Relaxed crystal structures

Cu8Zn2Si (C2/m), relaxed in r2SCAN:
{"group": "C2/m", "cell": {"a": 12.946, "b": 3.664, "c": 5.714, "beta": 105.91}, "sites": [["Cu", "4i", 0.0891, 0, 0.4423], ["Cu", "4i", 0.1782, 0, 0.911], ["Cu", "4i", 0.3638, 0, 0.8227], ["Cu", "4i", 0.4573, 0, 0.2732], ["Zn", "4i", 0.2784, 0, 0.3596], ["Si", "2a", 0, 0, 0]]}

Ba2CuSi (R3m), relaxed in r2SCAN:
{"group": "R3m", "cell": {"a": 4.409, "c": 26.601}, "sites": [["Ba", "3a", 0, 0, 0], ["Ba", "3a", 0, 0, 0.1587], ["Cu", "3a", 0, 0, 0.4127], ["Si", "3a", 0, 0, 0.7461]]}

Ba2CuSi (Amm2), relaxed in r2SCAN:
{"group": "Amm2", "cell": {"a": 4.441, "b": 5.304, "c": 10.547}, "sites": [["Ba", "2a", 0, 0, 0.14], ["Ba", "2b", 0.5, 0, 0.8293], ["Cu", "2a", 0, 0, 0.4558], ["Si", "2b", 0.5, 0, 0.5137]]}

CuZn3 (P63/mmc), relaxed in r2SCAN:
{"group": "P6_3/mmc", "cell": {"a": 5.34, "c": 4.251}, "sites": [["Cu", "2c", "1/3", "2/3", 0.25], ["Zn", "6h", 0.8307, 0.6614, 0.25]]}

CuZn3 (P3m1), relaxed in r2SCAN:
{"group": "P3m1", "cell": {"a": 5.372, "c": 8.461}, "sites": [["Cu", "1b", "1/3", "2/3", 0.005], ["Zn", "3d", 0.8347, 0.1653, 0.0101], ["Cu", "3d", 0.1677, 0.8323, 0.2512], ["Zn", "1c", "2/3", "1/3", 0.2535], ["Zn", "1b", "1/3", "2/3", 0.4917], ["Zn", "3d", 0.8358, 0.1642, 0.4966], ["Zn", "1c", "2/3", "1/3", 0.752], ["Zn", "3d", 0.1683, 0.8317, 0.7555]]}

Zn7Si9Sb16 (P-4), relaxed in r2SCAN:
{"group": "P-4", "cell": {"a": 8.658, "c": 11.825}, "sites": [["Si", "1a", 0, 0, 0], ["Zn", "1c", 0.5, 0.5, 0], ["Zn", "2g", 0, 0.5, 0.5015], ["Zn", "4h", 0.2477, 0.2521, 0.2505], ["Si", "1b", 0, 0, 0.5], ["Si", "1d", 0.5, 0.5, 0.5], ["Si", "2g", 0, 0.5, 0.0023], ["Si", "4h", 0.2501, 0.2476, 0.7511], ["Sb", "4h", 0.2543, 0.9993, 0.1232], ["Sb", "4h", 0.7521, 0.4973, 0.1249], ["Sb", "4h", 0.248, 0.0024, 0.6241], ["Sb", "4h", 0.7492, 0.5029, 0.627]]}

Mg2Cu3Zn (R-3m), relaxed in r2SCAN:
{"group": "R-3m", "cell": {"a": 5.002, "c": 11.985}, "sites": [["Mg", "6c", 0, 0, 0.3759], ["Cu", "9d", 0.5, 0, 0.5], ["Zn", "3a", 0, 0, 0]]}
